Relaxed structures from a DFT study of a Si dangling bond (backed by three Si) near the interface of HfO2/nitrided SiO2 on Si(001)

They can include metastable forms and reference structures, such as a clean host or a free molecule. Learned potentials proposed many of the starting structures, and made any amorphous part.

A periodic cell (H3Hf33N8O122Si124, charge -1), relaxed in r2SCAN:
290
Lattice="10.8885 0 0 0 10.8885 0 0.129 1.8907 38.3862" pbc="T T T"
O 0.257 6.065 0.009
O 2.227 8.222 0.043
Si 6.535 1.209 0.317
Si 1.683 2.191 0.269
Si 7.032 7.421 0.347
Si 9.163 9.723 0.339
Si 9.982 4.938 0.374
Si 4.732 10.506 0.447
Si 3.871 4.399 0.517
Si 1.233 7.128 0.817
Si 2.825 0.513 1.532
Si 5.556 3.1 1.528
Si 0.077 3.218 1.665
Si 8.253 5.906 1.661
Si 5.502 8.636 1.68
Si 8.137 0.364 1.795
Si 10.773 8.697 1.789
Si 2.745 5.823 1.989
Si 4.136 1.829 3.011
Si 9.579 1.812 2.994
Si 6.878 4.486 2.954
Si 1.427 10.05 2.96
Si 4.162 7.294 3.105
Si 1.352 4.454 3.235
Si 9.485 7.273 3.151
Si 6.827 9.889 3.182
Si 5.439 0.434 4.423
Si 0.077 0.476 4.378
Si 8.211 3.158 4.379
Si 5.542 5.873 4.387
Si 2.741 8.658 4.393
Si 2.793 3.116 4.487
Si 10.877 5.892 4.487
Si 8.175 8.578 4.557
Si 6.84 1.795 5.75
Si 1.409 1.77 5.833
Si 4.161 4.529 5.772
Si 9.528 4.503 5.82
Si 1.404 7.269 5.774
Si 4.09 9.975 5.812
Si 9.607 9.983 5.775
Si 6.833 7.193 5.87
Si 8.206 0.434 7.112
Si 5.498 3.151 7.142
Si 2.779 5.89 7.116
Si 2.745 0.411 7.212
Si 0.031 3.148 7.166
Si 8.198 5.842 7.225
Si 0.047 8.608 7.156
Si 5.449 8.59 7.17
Si 4.129 1.802 8.526
Si 9.54 1.767 8.511
Si 1.416 4.534 8.49
Si 4.111 7.214 8.536
Si 9.595 7.229 8.537
Si 6.853 9.962 8.497
Si 6.825 4.479 8.562
Si 1.39 9.925 8.564
Si 8.199 3.116 9.897
Si 2.762 3.183 9.871
Si 0.092 5.875 9.903
Si 5.462 5.85 9.911
Si 2.742 8.536 9.91
Si 8.193 8.576 9.864
Si 5.496 11.321 9.88
Si 10.885 11.291 9.879
Si 1.359 1.815 11.174
Si 9.591 4.49 11.206
Si 6.859 7.199 11.245
Si 4.135 9.906 11.195
Si 6.825 1.798 11.292
Si 4.084 4.531 11.308
Si 9.553 9.897 11.253
Si 1.452 7.178 11.36
Si 2.718 11.298 12.435
Si 0.047 3.167 12.603
Si 8.258 5.833 12.581
Si 5.464 8.527 12.594
Si 10.908 8.523 12.644
Si 8.188 11.267 12.587
Si 5.456 3.2 12.66
Si 2.825 5.859 12.828
Si 4.019 1.746 13.832
Si 9.547 1.753 13.896
Si 6.858 9.869 13.912
Si 1.397 9.968 13.854
Si 6.828 4.609 14.015
Si 9.589 7.145 14.046
Si 1.385 4.46 14.125
Si 4.274 7.217 14.215
Si 5.187 11.038 15.04
Si 8.329 3.283 15.179
Si 7.894 8.216 15.206
Si 2.955 8.897 15.217
Si 0.211 11.475 15.204
Si 2.468 2.738 15.305
Si 6.325 6.507 15.42
Si 10.592 5.492 15.482
O 9.486 4.319 15.627
O 4.064 10.021 15.648
O 1.317 1.65 15.797
O 5.785 0.932 16.304
O 10.321 10.71 16.406
H 3.148 3.242 16.522
O 7.694 2.72 16.567
O 2.137 8.486 16.578
O 6.796 6.435 17.019
O 10.791 5.806 17.09
Si 6.914 1.499 17.272
O 7.972 11.227 17.595
O 4.355 7.837 17.75
Si 7.899 7.813 17.654
Si 9.393 10.448 17.702
O 2.263 6.242 17.899
Si 2.747 7.781 17.915
O 9.22 8.873 17.961
O 6.718 8.814 18.208
Si 0.826 5.676 18.41
O 6.026 2.058 18.5
O 4.168 4.018 18.91
O 1.352 4.163 18.861
Si 5.396 8.277 18.912
O 10.138 11.21 18.943
O 8.241 6.822 19.049
Si 5.619 3.379 19.3
N 2.35 8.387 19.424
N 6.872 4.415 19.551
Si 2.75 4.25 19.706
O 0.223 6.449 19.716
O 4.801 9.481 19.82
O 2.695 11.134 19.78
Si 7.043 6.051 19.882
O 5.711 6.985 19.855
Si 3.219 9.638 20.152
Si 9.604 1.005 20.285
O 8.418 2.055 20.28
O 2.842 2.893 20.706
O 2.714 5.512 20.695
O 0.104 1.8 20.9
O 5.498 2.779 20.929
O 9.796 4.334 21.098
Hf 1.793 7.406 21.196
Hf 7.739 3.681 21.386
Hf 9.749 6.454 21.402
O 9.387 10.718 21.365
N 7.614 5.848 21.527
O 10.787 8.395 21.537
Hf 1.965 11.628 21.525
Si 4.106 2.813 21.749
N 2.72 9.52 21.809
Si 10.606 3.133 21.869
O 8.348 8.329 21.917
Si 9.59 9.327 22.114
O 0.622 6.04 22.309
O 3.646 1.436 22.487
O 1.07 3.45 22.626
O 9.342 2.59 22.727
O 4.08 4.042 22.8
O 3.018 6.869 22.83
O 5.509 8.282 22.998
Hf 7.136 7.216 23.152
Hf 2.168 5.07 23.324
O 7.017 3.539 23.364
O 1.375 11.395 23.457
O 9.181 6.422 23.617
Hf 3.685 8.644 23.619
O 9.709 9.703 23.697
O 1.461 8.459 24.261
Hf 8.361 2.405 24.509
Hf 5.35 4.217 24.526
Hf 3.07 1.353 24.561
O 4.944 2.2 24.609
O 6.366 5.984 24.697
O 7.106 11.665 24.722
O 1.097 5.731 24.925
Hf 0.572 10.079 24.895
O 7.509 8.385 25.006
O 3.604 10.36 25.007
O 2.05 3.081 25.058
O 3.604 5.005 25.113
O 9.819 11.927 25.053
O 9.915 3.742 25.164
Hf 9.95 5.733 25.279
Hf 8.319 10.181 25.285
O 3.762 7.742 25.463
Hf 0.324 2.366 25.948
Hf 1.965 7.306 25.941
O 1.494 11.57 25.981
O 9.952 9.56 26.238
Hf 5.785 1.489 26.445
O 7.727 2.651 26.428
Hf 6.923 6.942 26.463
O 5.333 3.672 26.597
O 8.494 5.821 26.57
O 3.662 1.684 26.68
O 1.437 9.135 26.721
Hf 3.211 3.85 26.802
O 10.883 6.768 26.999
Hf 3.074 10.463 27.157
O 7.709 10.962 27.236
O 5.593 8.26 27.286
O 5.107 10.701 27.517
O 10.23 1.866 27.62
O 1.397 3.315 27.587
O 2.644 6.01 27.597
O 5.862 5.838 27.872
Hf 10.109 8.564 27.934
O 8.119 8.287 27.953
Hf 8.292 1.863 28.246
O 6.216 2.022 28.401
Hf 6.584 9.609 28.485
Hf 4.407 7.234 28.568
O 3.104 8.861 28.599
O 1.935 11.295 28.64
O 3.874 3.863 28.82
Hf 5.918 3.99 28.761
Hf 0.92 5.809 28.81
Hf 0.735 2.02 29.177
O 10.331 10.094 29.224
O 7.92 3.687 29.273
O 0.581 7.741 29.307
O 10.683 4.203 29.471
O 5.634 8.358 29.793
Hf 1.536 9.641 29.891
O 9.544 1.787 29.997
O 7.363 10.551 30.217
O 2.059 5.721 30.335
O 4.639 6.095 30.281
O 1.954 2.94 30.587
Hf 9.266 3.822 30.802
Hf 3.415 4.418 30.771
O 5.549 3.639 30.866
O 0.867 11.637 30.914
O 8.784 5.701 31.11
O 3.005 9.806 31.155
Hf 9.743 10.955 31.2
O 0.164 9.276 31.594
Hf 5.466 7.506 31.682
Si 6.693 10.709 31.793
N 5.551 12.002 32.017
Si 6.075 2.706 32.118
O 7.772 2.791 32.286
O 10.958 4.097 32.335
N 5.714 9.421 32.326
Hf 1.169 2.266 32.391
Si 8.444 6.453 32.509
O 6.868 6.544 32.638
O 0.506 6.671 32.593
O 9.106 7.948 32.571
Hf 4.004 10.504 32.614
N 8.151 10.996 32.613
Si 10.715 8.153 32.697
N 10.175 12.497 32.698
O 3.094 3.882 32.79
O 4.003 6.974 32.868
Si 8.603 12.471 33.29
Si 10.833 5.35 33.362
O 5.599 3.471 33.473
O 2.609 12.062 33.47
O 9.24 5.595 33.656
Si 4.157 3.888 34.046
O 2.979 9.511 34.002
O 0.361 8.694 34.116
Si 3.98 6.811 34.468
O 0.673 5.044 34.781
O 4.253 5.269 34.843
Si 1.848 8.653 34.752
O 8.258 1.87 34.872
O 1.069 2.527 34.855
Si 2.521 1.754 35.002
O 2.487 7.182 34.982
O 3.705 2.815 35.182
O 5.143 7.692 35.212
Si 0.436 3.776 35.762
O 9.739 3.665 35.982
O 1.604 9.275 36.212
O 2.556 11.666 36.249
Si 8.675 2.486 36.33
Si 5.138 8.313 36.703
O 4.248 9.671 36.667
Si 2.737 10.189 36.879
O 7.395 3.06 37.172
O 1.212 3.721 37.162
O 6.584 8.693 37.317
O 9.548 12.351 37.267
H 4.642 12.041 37.415
H 9.607 6.306 37.463
O 4.469 7.201 37.65
O 2.929 5.216 38.295
O 8.256 10.432 38.278

A periodic cell (H3Hf33N8O122Si124, net moment 1 μB), relaxed in r2SCAN:
290
Lattice="10.8885 0 0 0 10.8885 0 0.129 1.8907 38.3862" pbc="T T T"
O 0.252 6.07 0.01
O 2.232 8.229 0.045
Si 6.536 1.213 0.308
Si 1.682 2.196 0.26
Si 7.033 7.423 0.335
Si 9.164 9.73 0.329
Si 9.979 4.941 0.363
Si 4.73 10.512 0.436
Si 3.872 4.405 0.51
Si 1.234 7.135 0.805
Si 2.825 0.519 1.524
Si 5.556 3.102 1.522
Si 0.075 3.223 1.658
Si 8.252 5.91 1.653
Si 5.5 8.641 1.667
Si 8.136 0.368 1.79
Si 10.773 8.703 1.78
Si 2.743 5.828 1.982
Si 6.876 4.49 2.944
Si 1.426 10.055 2.948
Si 4.134 1.834 3.001
Si 9.577 1.818 2.984
Si 4.16 7.301 3.092
Si 9.484 7.279 3.138
Si 1.349 4.459 3.224
Si 6.823 9.893 3.169
Si 5.437 0.439 4.415
Si 0.074 0.481 4.369
Si 8.209 3.163 4.37
Si 5.54 5.879 4.375
Si 2.74 8.665 4.383
Si 2.791 3.122 4.477
Si 10.874 5.899 4.477
Si 8.173 8.585 4.546
Si 6.838 1.801 5.738
Si 1.407 1.776 5.82
Si 4.158 4.536 5.758
Si 9.525 4.509 5.806
Si 1.402 7.277 5.76
Si 4.087 9.981 5.8
Si 9.604 9.989 5.762
Si 6.831 7.198 5.855
Si 8.203 0.44 7.103
Si 5.495 3.158 7.132
Si 2.776 5.897 7.106
Si 0.044 8.614 7.146
Si 2.742 0.418 7.202
Si 0.028 3.154 7.156
Si 8.195 5.849 7.214
Si 5.447 8.595 7.159
Si 4.126 1.81 8.512
Si 9.537 1.775 8.497
Si 1.411 4.541 8.475
Si 6.823 4.487 8.549
Si 4.108 7.221 8.521
Si 9.593 7.234 8.522
Si 1.387 9.932 8.55
Si 6.851 9.966 8.483
Si 8.196 3.124 9.891
Si 2.759 3.194 9.863
Si 0.085 5.879 9.898
Si 5.46 5.859 9.903
Si 2.737 8.542 9.901
Si 8.193 8.583 9.857
Si 5.492 11.326 9.869
Si 10.882 11.299 9.872
Si 1.351 1.83 11.159
Si 9.585 4.495 11.199
Si 6.86 7.206 11.232
Si 4.131 9.912 11.178
Si 9.553 9.904 11.241
Si 6.821 1.803 11.275
Si 4.078 4.544 11.294
Si 1.447 7.184 11.345
Si 2.713 11.309 12.432
Si 0.046 3.177 12.614
Si 5.448 3.203 12.646
Si 8.255 5.84 12.594
Si 5.46 8.538 12.589
Si 10.906 8.529 12.642
Si 8.184 11.274 12.579
Si 2.817 5.867 12.823
Si 4.009 1.761 13.818
Si 1.396 9.978 13.839
Si 9.544 1.755 13.885
Si 6.861 9.872 13.899
Si 6.81 4.603 14
Si 9.587 7.161 14.047
Si 1.385 4.472 14.127
Si 4.267 7.226 14.192
Si 5.197 11.062 15.031
Si 8.321 3.284 15.194
Si 7.894 8.235 15.213
Si 2.961 8.923 15.235
Si 0.209 11.476 15.217
Si 2.47 2.748 15.317
Si 6.326 6.515 15.413
Si 10.591 5.508 15.5
O 9.479 4.337 15.564
O 4.078 10.043 15.638
O 1.315 1.657 15.786
O 5.806 0.995 16.257
O 10.321 10.701 16.402
H 3.151 3.242 16.534
O 7.727 2.735 16.596
O 2.139 8.524 16.582
O 6.797 6.421 16.994
O 10.751 5.783 17.108
Si 6.922 1.508 17.279
O 7.962 11.21 17.555
O 4.341 7.826 17.742
Si 7.895 7.81 17.672
Si 9.386 10.445 17.704
O 2.221 6.264 17.846
Si 2.732 7.788 17.922
O 9.214 8.869 17.951
O 6.698 8.804 18.188
Si 0.816 5.675 18.421
O 6.031 2.043 18.504
O 1.368 4.163 18.837
O 4.18 3.998 18.88
Si 5.383 8.263 18.911
O 10.123 11.219 18.931
O 8.228 6.815 19.03
Si 5.625 3.371 19.306
N 2.337 8.386 19.426
N 6.883 4.403 19.548
Si 2.767 4.252 19.684
O 0.216 6.434 19.728
O 5.714 6.97 19.843
O 4.793 9.468 19.814
O 2.695 11.128 19.789
Si 7.048 6.038 19.89
Si 3.212 9.63 20.161
O 8.413 2.035 20.287
Si 9.609 11.885 20.295
O 2.75 5.552 20.614
O 2.844 2.916 20.702
O 0.108 1.792 20.9
O 5.492 2.781 20.929
O 9.802 4.319 21.112
Hf 1.809 7.371 21.206
Hf 7.748 3.671 21.398
O 9.418 10.69 21.354
N 7.619 5.84 21.53
Hf 9.76 6.434 21.455
Hf 1.963 11.61 21.542
O 10.798 8.363 21.566
Si 4.099 2.821 21.753
N 2.723 9.504 21.817
Si 10.613 3.118 21.881
O 8.355 8.317 21.927
Si 9.603 9.308 22.127
O 0.648 6 22.319
O 3.638 1.441 22.486
O 1.079 3.426 22.638
O 9.344 2.571 22.729
O 4.079 4.044 22.809
O 3.018 6.836 22.847
O 5.501 8.265 22.999
Hf 7.13 7.215 23.165
O 7.023 3.533 23.367
Hf 2.165 5.039 23.386
O 1.377 11.381 23.466
O 9.197 6.406 23.621
Hf 3.677 8.623 23.636
O 9.713 9.699 23.705
O 1.463 8.447 24.276
Hf 8.364 2.394 24.518
Hf 5.356 4.21 24.537
Hf 3.076 1.346 24.568
O 4.949 2.193 24.611
O 6.372 5.977 24.703
O 7.109 11.657 24.727
Hf 0.574 10.071 24.908
O 1.095 5.722 24.961
O 7.512 8.376 25.004
O 3.604 10.351 25.011
O 2.054 3.084 25.053
O 3.612 5 25.131
O 9.822 11.919 25.061
O 9.918 3.737 25.168
Hf 9.945 5.725 25.303
Hf 8.32 10.175 25.295
O 3.76 7.73 25.478
Hf 0.328 2.362 25.954
Hf 1.961 7.307 25.968
O 1.5 11.569 25.985
O 9.952 9.55 26.246
O 7.73 2.646 26.431
Hf 5.789 1.485 26.453
Hf 6.919 6.94 26.475
O 5.339 3.664 26.604
O 8.486 5.811 26.583
O 3.665 1.681 26.683
O 1.435 9.137 26.733
Hf 3.217 3.843 26.819
O 10.876 6.767 27.017
Hf 3.076 10.461 27.168
O 7.708 10.959 27.241
O 5.591 8.26 27.293
O 5.107 10.701 27.528
O 10.231 1.864 27.623
O 1.403 3.302 27.588
O 2.639 6.007 27.613
O 5.856 5.835 27.875
Hf 10.103 8.563 27.948
O 8.114 8.283 27.956
Hf 8.295 1.862 28.253
O 6.22 2.02 28.409
Hf 6.583 9.609 28.494
Hf 4.407 7.232 28.576
O 3.104 8.858 28.605
O 1.937 11.293 28.647
O 3.877 3.86 28.827
Hf 5.923 3.989 28.771
Hf 0.919 5.813 28.83
Hf 0.736 2.017 29.181
O 10.328 10.095 29.231
O 7.924 3.686 29.28
O 0.578 7.744 29.321
O 10.687 4.198 29.477
O 5.634 8.356 29.801
Hf 1.536 9.641 29.901
O 9.545 1.786 30
O 7.367 10.547 30.227
O 4.646 6.089 30.285
O 2.062 5.722 30.35
O 1.958 2.938 30.589
Hf 9.27 3.818 30.811
Hf 3.418 4.417 30.779
O 5.547 3.635 30.874
O 0.868 11.636 30.919
O 8.79 5.699 31.117
O 3.005 9.798 31.166
Hf 9.741 10.954 31.205
O 0.162 9.281 31.604
Hf 5.47 7.501 31.687
Si 6.696 10.704 31.802
N 5.551 11.996 32.024
Si 6.072 2.701 32.124
O 7.768 2.791 32.291
O 10.967 4.102 32.337
N 5.716 9.416 32.336
Hf 1.172 2.266 32.39
Si 8.447 6.45 32.515
O 6.87 6.538 32.645
O 0.511 6.678 32.599
O 9.106 7.947 32.58
Hf 4.008 10.5 32.62
N 8.153 10.995 32.622
N 10.173 1.62 32.696
Si 10.714 8.157 32.706
O 3.093 3.878 32.798
O 4.002 6.968 32.868
Si 8.602 12.474 33.288
Si 10.84 5.353 33.362
O 5.597 3.462 33.483
O 2.608 12.06 33.475
O 9.246 5.593 33.661
O 2.985 9.514 34.022
Si 4.156 3.885 34.052
O 0.363 8.698 34.126
Si 3.979 6.805 34.466
O 0.68 5.047 34.783
Si 1.85 8.65 34.756
O 8.258 1.876 34.874
O 1.064 2.523 34.863
O 4.255 5.266 34.851
Si 2.518 1.753 35.003
O 2.488 7.178 34.986
O 3.699 2.815 35.193
O 5.142 7.691 35.21
Si 0.436 3.779 35.757
O 9.74 3.676 35.989
O 1.611 9.26 36.226
Si 8.676 2.496 36.322
O 2.553 11.665 36.253
Si 5.142 8.316 36.694
O 4.257 9.676 36.679
Si 2.74 10.188 36.875
O 7.396 3.069 37.173
O 1.208 3.724 37.163
O 6.591 8.693 37.309
O 9.547 12.361 37.267
H 4.636 12.052 37.405
H 9.602 6.309 37.454
O 4.48 7.207 37.654
O 2.928 5.222 38.298
O 8.259 10.436 38.281

A periodic cell (H3Hf33N8O122Si124, charge +1), relaxed in HSE06:
290
Lattice="10.8885 0 0 0 10.8885 0 0.129 1.8907 38.3862" pbc="T T T"
O 0.252 6.12 0.037
O 2.247 8.252 0.058
Si 6.542 1.257 0.307
Si 1.692 2.239 0.275
Si 7.039 7.473 0.346
Si 9.171 9.773 0.341
Si 9.979 4.994 0.379
Si 4.732 10.565 0.448
Si 3.875 4.441 0.533
Si 1.24 7.176 0.825
Si 2.837 0.577 1.541
Si 5.566 3.145 1.525
Si 0.084 3.279 1.661
Si 8.258 5.968 1.665
Si 5.51 8.7 1.671
Si 8.145 0.424 1.786
Si 10.787 8.759 1.783
Si 2.751 5.875 1.997
Si 6.88 4.548 2.943
Si 4.146 1.895 3.007
Si 9.581 1.881 2.98
Si 1.434 10.117 2.951
Si 9.491 7.345 3.139
Si 4.166 7.363 3.092
Si 1.35 4.515 3.231
Si 6.83 9.96 3.166
Si 5.449 0.506 4.406
Si 0.085 0.553 4.357
Si 8.22 3.23 4.362
Si 5.552 5.948 4.364
Si 2.751 8.732 4.376
Si 2.803 3.189 4.47
Si 10.883 5.969 4.468
Si 8.186 8.661 4.535
Si 6.845 1.874 5.725
Si 4.167 4.612 5.742
Si 1.41 7.348 5.749
Si 9.615 10.068 5.748
Si 1.415 1.851 5.807
Si 9.533 4.584 5.794
Si 6.844 7.278 5.836
Si 4.099 10.054 5.787
Si 8.215 0.522 7.079
Si 0.043 3.238 7.131
Si 5.505 3.24 7.105
Si 2.789 5.973 7.082
Si 0.056 8.696 7.12
Si 5.466 8.677 7.133
Si 2.757 0.499 7.176
Si 8.21 5.937 7.186
Si 4.132 1.902 8.486
Si 9.544 1.868 8.464
Si 1.426 4.622 8.455
Si 6.829 4.585 8.509
Si 4.126 7.305 8.485
Si 9.607 7.321 8.498
Si 1.398 10.021 8.516
Si 6.866 10.052 8.46
Si 5.516 0.545 9.822
Si 10.897 0.51 9.819
Si 8.212 3.243 9.833
Si 2.766 3.276 9.838
Si 2.759 8.632 9.84
Si 8.211 8.672 9.826
Si 5.462 5.938 9.863
Si 0.115 5.981 9.859
Si 1.348 1.918 11.132
Si 4.126 10.033 11.107
Si 6.832 1.943 11.212
Si 9.618 4.593 11.152
Si 6.865 7.289 11.187
Si 9.583 10.002 11.191
Si 4.084 4.634 11.269
Si 1.49 7.284 11.298
Si 2.7 11.39 12.374
Si 8.265 5.913 12.535
Si 5.431 8.627 12.49
Si 8.242 11.446 12.46
Si 0.053 3.277 12.574
Si 5.448 3.301 12.611
Si 0.093 8.658 12.569
Si 2.826 5.96 12.791
Si 3.958 1.873 13.748
Si 6.779 10.158 13.708
Si 9.561 1.857 13.868
Si 1.438 10.072 13.851
Si 6.848 4.666 13.981
Si 9.741 7.219 13.951
Si 1.384 4.572 14.1
Si 4.252 7.368 14.153
Si 7.75 8.228 14.338
Si 5.123 11.217 14.977
Si 8.342 3.355 15.184
Si 6.335 6.649 15.223
Si 0.214 11.562 15.176
Si 2.447 2.841 15.279
Si 2.995 9.029 15.252
O 9.47 4.441 15.549
Si 10.616 5.561 15.511
O 4.133 10.134 15.662
O 1.298 1.753 15.765
O 5.809 1.223 16.103
O 10.333 10.768 16.369
H 3.163 3.321 16.479
O 7.797 2.796 16.609
O 2.233 8.595 16.616
O 7.115 6.849 16.706
O 10.768 5.837 17.107
Si 6.924 1.57 17.193
O 7.873 11.169 17.339
O 9.039 8.777 17.44
Si 9.281 10.406 17.53
O 2.234 6.293 17.793
O 4.404 7.819 17.819
Si 2.778 7.797 17.94
Si 7.835 7.764 17.881
Si 0.853 5.684 18.412
O 6.726 8.798 18.417
O 6.06 2.008 18.468
O 4.204 3.942 18.829
O 1.408 4.162 18.761
O 9.891 10.955 18.923
O 8.203 6.746 19.106
Si 5.363 8.238 19.062
Si 5.625 3.309 19.305
N 2.35 8.34 19.451
Si 2.794 4.224 19.63
N 6.879 4.346 19.562
O 0.231 6.385 19.737
O 2.668 11.072 19.849
O 5.713 6.9 19.912
Si 7.027 5.948 20.007
O 4.774 9.425 19.959
Si 3.173 9.58 20.233
O 8.352 1.887 20.303
Si 9.532 11.724 20.296
O 2.794 5.551 20.508
O 2.841 2.914 20.661
O 10.933 1.662 20.839
O 5.462 2.711 20.91
O 9.778 4.209 21.096
Hf 1.806 7.258 21.212
Hf 7.738 3.55 21.427
O 9.441 10.562 21.397
N 7.608 5.729 21.606
Hf 9.759 6.312 21.564
O 10.778 8.223 21.629
Hf 1.9 11.527 21.597
Si 4.061 2.769 21.733
Si 10.588 2.994 21.843
N 2.66 9.426 21.866
O 8.34 8.211 21.969
Si 9.595 9.187 22.189
O 0.664 5.837 22.314
O 3.58 1.403 22.476
O 1.065 3.267 22.593
O 9.319 2.472 22.709
O 4.065 3.973 22.808
O 2.973 6.719 22.87
O 5.462 8.151 23.029
Hf 7.101 7.152 23.243
O 7.017 3.43 23.374
Hf 2.139 4.901 23.447
O 1.359 11.298 23.512
O 9.22 6.314 23.651
Hf 3.63 8.514 23.678
O 9.704 9.593 23.754
O 1.449 8.357 24.318
Hf 8.363 2.296 24.529
Hf 3.079 1.263 24.589
O 4.948 2.11 24.619
Hf 5.35 4.123 24.552
O 6.377 5.888 24.748
O 7.111 11.568 24.748
O 2.043 3.013 25.026
O 1.075 5.638 24.996
O 7.496 8.294 25.038
Hf 0.569 9.986 24.957
O 3.585 10.265 25.03
O 3.607 4.905 25.145
O 9.815 11.829 25.08
O 9.909 3.651 25.173
Hf 9.931 5.637 25.355
Hf 8.311 10.097 25.354
O 3.736 7.634 25.504
Hf 0.333 2.284 25.961
Hf 1.94 7.224 26.017
O 1.503 11.499 26.008
O 9.947 9.467 26.287
O 7.712 2.584 26.419
Hf 5.783 1.419 26.475
Hf 6.9 6.87 26.537
O 5.334 3.596 26.612
O 8.474 5.747 26.626
O 3.659 1.614 26.687
O 1.434 9.067 26.759
Hf 3.224 3.78 26.853
O 10.862 6.688 27.051
Hf 3.065 10.394 27.204
O 5.577 8.196 27.344
O 7.691 10.901 27.271
O 10.233 1.811 27.624
O 1.403 3.225 27.581
O 2.609 5.93 27.639
O 5.096 10.643 27.559
O 5.842 5.771 27.925
O 8.089 8.225 27.985
Hf 10.084 8.487 27.998
Hf 8.296 1.836 28.255
O 6.223 1.966 28.417
Hf 6.565 9.559 28.542
Hf 4.396 7.173 28.64
O 3.086 8.791 28.643
O 1.922 11.224 28.672
O 3.887 3.822 28.839
Hf 5.94 3.923 28.815
Hf 0.894 5.734 28.877
Hf 0.727 1.974 29.195
O 7.928 3.604 29.338
O 10.312 10.017 29.267
O 0.551 7.67 29.356
O 10.713 4.07 29.535
O 5.622 8.306 29.842
Hf 1.524 9.594 29.943
O 9.524 1.698 29.963
O 4.651 6.046 30.344
O 7.374 10.479 30.284
O 2.073 5.676 30.356
O 1.996 2.868 30.608
Hf 3.424 4.372 30.802
O 5.509 3.567 30.89
Hf 9.309 3.673 30.923
O 0.833 11.61 30.938
O 8.836 5.574 31.163
O 3 9.795 31.186
Hf 9.718 10.923 31.202
O 0.16 9.273 31.648
Hf 5.499 7.462 31.737
Si 6.705 10.663 31.857
N 5.548 11.944 32.065
Si 6.029 2.656 32.156
O 7.706 2.771 32.311
Hf 1.183 2.271 32.393
O 0.169 4.125 32.359
N 5.722 9.381 32.382
Si 8.489 6.38 32.524
N 10.092 1.773 32.558
O 6.913 6.483 32.647
O 0.552 6.685 32.638
O 9.124 7.889 32.563
Si 10.717 8.14 32.742
Hf 4.006 10.464 32.652
N 8.172 10.985 32.663
O 3.08 3.862 32.817
O 4.025 6.966 32.912
Si 8.58 12.496 33.284
Si 10.894 5.356 33.394
O 5.558 3.427 33.503
O 2.585 12.05 33.493
O 9.299 5.569 33.693
O 2.958 9.502 34.041
Si 4.132 3.876 34.08
O 0.346 8.685 34.167
Si 3.983 6.802 34.507
O 0.72 5.042 34.816
Si 1.839 8.636 34.791
O 8.299 1.901 34.874
O 1.033 2.508 34.884
O 4.253 5.257 34.869
Si 2.491 1.746 35.019
O 2.492 7.172 35.016
O 3.66 2.817 35.215
O 5.146 7.684 35.248
Si 0.445 3.782 35.788
O 9.749 3.707 36.018
Si 8.684 2.525 36.333
O 1.617 9.252 36.257
O 2.539 11.659 36.262
Si 5.154 8.342 36.717
O 4.263 9.696 36.678
Si 2.745 10.191 36.889
O 7.397 3.095 37.17
O 1.221 3.728 37.188
O 6.598 8.738 37.325
O 9.55 12.39 37.274
H 4.618 12.101 37.422
H 9.598 6.367 37.472
O 4.499 7.252 37.695
O 2.931 5.267 38.312
O 8.269 10.479 38.301
